Relaxed structures from a DFT study of these cases:
- bulk polar (Pca21) Hf0.5Zr0.5O2; ordered alloy, stress-free
- bulk fcc Pt; stress-free
- a shorted capacitor of polar (Pca21) Hf0.5Zr0.5O2 (001) between Pt(111) electrodes; 8 cation planes thick, ordered alloy, fcc Pt strained to fit the film, abrupt single-domain model

They can include metastable forms, forms that only their symmetry keeps from distorting, and reference structures, such as a clean host or a free molecule. Many lattices were held, and may come from another functional. Learned potentials proposed many of the starting structures, and made any amorphous part.

A periodic stack of film and electrode (16 Hf, 64 O, 40 Pt and 16 Zr atoms), relaxed in r2SCAN+rVV10 with its third lattice vector free:
136
Lattice="5.2469 5.0351 0 -5.2438 5.0351 0 -1.1193 -1.0452 32.3788" pbc="T T T"
Hf -0.11 4.716 0.027
Hf -0.109 9.751 0.027
O 0.754 1.438 0.627
O -1.856 5.793 0.612
O 3.389 5.793 0.612
O 0.756 6.473 0.627
O -1.186 3.405 1.263
O -3.826 3.816 1.261
O 1.419 3.816 1.261
O -1.184 8.44 1.263
Hf 0.23 2.429 2.502
Zr -2.396 4.814 2.509
Zr 2.849 4.814 2.509
Hf 0.231 7.464 2.502
O -0.621 0.73 3.183
O -0.619 5.765 3.183
O -3.254 6.521 3.168
O 1.992 6.521 3.168
O -1.322 3.412 3.763
O -3.967 3.821 3.764
O 1.278 3.821 3.764
O -1.321 8.447 3.763
Zr -2.736 2.448 5.046
Zr 2.509 2.448 5.046
Hf -0.113 4.772 5.036
Hf -0.112 9.807 5.036
O 0.73 1.458 5.71
O -1.884 5.745 5.681
O 3.362 5.745 5.681
O 0.732 6.493 5.71
O -1.171 3.407 6.296
O -3.816 3.821 6.294
O 1.429 3.821 6.294
O -1.169 8.442 6.296
Hf 0.226 2.453 7.562
Zr -2.398 4.794 7.57
Zr 2.848 4.794 7.57
Hf 0.227 7.488 7.562
O -0.62 0.735 8.231
O -0.619 5.77 8.231
O -3.246 6.529 8.205
O 1.999 6.529 8.205
O -1.32 3.412 8.821
O -3.965 3.83 8.822
O 1.28 3.83 8.822
O -1.318 8.447 8.821
Zr -2.742 2.444 10.095
Zr 2.503 2.444 10.095
Hf -5.366 4.782 10.085
Hf -0.12 4.782 10.085
O 0.713 1.479 10.735
O -1.902 5.731 10.713
O 3.343 5.731 10.713
O 0.715 6.514 10.735
O -1.181 3.404 11.353
O -3.826 3.832 11.351
O 1.419 3.832 11.351
O -1.179 8.439 11.353
Hf 0.23 2.455 12.602
Zr -2.394 4.794 12.613
Zr 2.852 4.794 12.613
Hf 0.232 7.49 12.602
O -0.58 0.691 13.204
O -0.579 5.726 13.204
O -3.205 6.576 13.174
O 2.04 6.576 13.174
O -1.297 3.388 13.885
O -3.946 3.849 13.888
O 1.299 3.849 13.888
O -1.295 8.423 13.885
Zr -2.761 2.433 15.103
Zr 2.485 2.433 15.103
Hf -5.39 4.791 15.101
Hf -0.145 4.791 15.101
O -2.002 5.629 15.541
O 3.244 5.629 15.541
O 0.626 1.58 15.565
O 0.627 6.615 15.565
O -1.252 3.355 16.444
O -3.899 3.879 16.444
O 1.346 3.879 16.444
O -1.251 8.39 16.444
Hf 0.239 2.426 17.538
Hf 0.24 7.461 17.538
Zr -2.394 4.798 17.556
Zr 2.852 4.798 17.556
O -0.514 0.588 17.749
O -0.513 5.623 17.749
O -3.135 6.659 17.781
O 2.11 6.659 17.781
Pt -0.613 0.725 19.904
Pt -1.325 3.274 19.87
Pt -3.957 3.824 19.896
Pt 1.288 3.824 19.896
Pt -0.612 5.76 19.904
Pt -3.225 6.357 19.95
Pt 2.02 6.357 19.95
Pt -1.323 8.309 19.869
Pt 0.058 2.947 22.323
Pt -2.569 2.965 22.326
Pt 2.676 2.965 22.326
Pt -3.839 5.5 22.339
Pt 1.406 5.5 22.339
Pt 0.06 7.982 22.323
Pt -1.216 0.431 22.376
Pt -1.215 5.466 22.376
Pt -5.141 4.538 24.638
Pt -2.524 4.54 24.637
Pt 0.105 4.538 24.638
Pt 2.721 4.54 24.637
Pt -1.224 2.033 24.654
Pt 1.399 2.031 24.654
Pt -1.222 7.069 24.654
Pt 1.401 7.066 24.653
Pt -2.54 1.059 26.931
Pt 0.083 1.054 26.938
Pt -3.848 3.582 26.939
Pt -1.226 3.569 26.914
Pt 1.398 3.582 26.939
Pt -2.538 6.094 26.931
Pt 0.084 6.089 26.938
Pt -1.225 8.604 26.914
Pt -2.563 2.699 29.22
Pt 0.065 2.706 29.216
Pt 2.683 2.699 29.22
Pt 0.067 7.741 29.216
Pt -1.244 0.104 29.253
Pt -1.242 5.139 29.252
Pt -3.865 5.272 29.3
Pt 1.38 5.272 29.3
O -2.521 2.54 31.199
O 0.091 2.696 31.199
O -2.52 7.575 31.199
O 0.092 7.73 31.199
Zr 1.393 1.465 32.349
Zr 1.395 6.5 32.349

A periodic stack of film and electrode (16 Hf, 64 O, 40 Pt and 16 Zr atoms), relaxed in r2SCAN+rVV10 with its third lattice vector free:
136
Lattice="5.2469 5.0351 0 -5.2438 5.0351 0 -1.2004 -1.4451 32.4866" pbc="T T T"
Hf -0.122 4.658 0.028
Hf -0.119 9.687 0.027
O 0.746 1.369 0.649
O -1.865 5.738 0.636
O 3.383 5.734 0.636
O 0.751 6.404 0.657
O -1.19 3.349 1.272
O -3.831 3.752 1.27
O 1.414 3.75 1.271
O -1.189 8.382 1.273
Hf 0.219 2.365 2.502
Zr -2.407 4.755 2.508
Zr 2.838 4.755 2.507
Hf 0.223 7.4 2.502
O -0.637 0.678 3.21
O -0.636 5.713 3.211
O -3.27 6.452 3.194
O 1.977 6.452 3.197
O -1.339 3.357 3.773
O -3.983 3.755 3.775
O 1.261 3.754 3.775
O -1.338 8.393 3.773
Zr -2.744 2.386 5.048
Zr 2.501 2.386 5.046
Hf -0.123 4.71 5.039
Hf -0.121 9.746 5.039
O 0.727 1.386 5.741
O -1.888 5.69 5.711
O 3.358 5.69 5.712
O 0.729 6.42 5.741
O -1.174 3.348 6.309
O -3.819 3.752 6.306
O 1.426 3.752 6.306
O -1.172 8.383 6.308
Hf 0.218 2.387 7.568
Zr -2.408 4.732 7.573
Zr 2.837 4.73 7.571
Hf 0.218 7.422 7.566
O -3.26 6.457 8.239
O 1.985 6.455 8.24
O -0.637 0.682 8.264
O -0.634 5.716 8.263
O -1.334 3.354 8.836
O -3.978 3.76 8.834
O 1.268 3.761 8.836
O -1.332 8.39 8.834
Zr -2.748 2.375 10.099
Zr 2.502 2.38 10.104
Hf -5.37 4.72 10.09
Hf -0.126 4.719 10.092
O 0.714 1.408 10.768
O -1.9 5.677 10.754
O 3.354 5.683 10.763
O 0.713 6.439 10.765
O -1.182 3.346 11.37
O -3.827 3.759 11.364
O 1.428 3.767 11.371
O -1.174 8.383 11.366
Hf 0.22 2.391 12.605
Zr -2.406 4.71 12.626
Zr 2.863 4.737 12.633
Hf 0.227 7.419 12.611
O -3.219 6.492 13.211
O 2.023 6.5 13.194
O -0.575 0.651 13.279
O -0.612 5.672 13.267
O -1.318 3.324 13.916
O -3.959 3.771 13.912
O 1.278 3.767 13.909
O -1.286 8.362 13.887
Zr -2.787 2.32 15.124
Zr 2.51 2.363 15.071
Hf -0.166 4.727 15.124
Hf -5.391 4.695 15.158
O 3.239 5.524 15.536
O 0.62 6.52 15.589
O 0.745 1.421 15.743
O -2.006 5.584 15.673
O -1.26 3.247 16.462
O 1.355 3.729 16.46
O -3.898 3.77 16.476
O -1.268 8.268 16.468
Hf 0.193 2.372 17.551
Zr -2.392 4.653 17.614
Zr 2.814 4.676 17.6
Hf 0.234 7.386 17.614
O -0.547 0.485 17.687
O -0.553 5.559 17.788
O 2.079 6.523 17.797
Pt -3.134 6.221 19.638
Pt -0.462 0.687 19.692
Pt -1.371 3.206 19.827
Pt 1.269 3.658 19.802
Pt -3.982 3.693 19.896
Pt -1.367 8.238 19.909
Pt -0.568 5.68 19.95
Pt 2.105 6.217 20.02
O -0.153 0.955 21.596
Pt 1.264 5.176 22.34
Pt -2.656 2.52 22.398
Pt 2.528 2.47 22.373
Pt -0.052 2.877 22.368
Pt -1.351 5.172 22.376
Pt -0.051 7.592 22.36
Pt -3.911 4.965 22.551
Pt -1.458 -0.143 22.673
Pt -1.334 1.599 24.743
Pt 1.263 1.583 24.748
Pt -2.63 4.083 24.697
Pt -0.014 4.143 24.737
Pt 1.294 6.608 24.738
Pt -5.267 4.05 24.847
Pt 2.57 4.025 24.778
Pt -1.344 6.612 24.756
Pt -2.66 0.58 27.042
Pt -1.35 3.116 26.999
Pt -2.658 5.606 27.037
Pt -0.041 0.622 27.059
Pt -3.958 3.106 27.056
Pt 1.277 3.115 27.052
Pt -0.033 5.627 27.052
Pt -1.347 8.121 27.062
Pt -2.683 2.232 29.322
Pt -0.054 2.194 29.337
Pt 2.565 2.25 29.335
Pt -0.053 7.271 29.343
Pt -1.36 -0.362 29.383
Pt -1.354 4.652 29.366
Pt -3.977 4.802 29.41
Pt 1.259 4.805 29.422
O -2.623 2.093 31.315
O -0.009 2.232 31.321
O -2.624 7.118 31.319
O -0.012 7.239 31.325
Zr 1.301 1.006 32.455
Zr 1.31 6.04 32.453
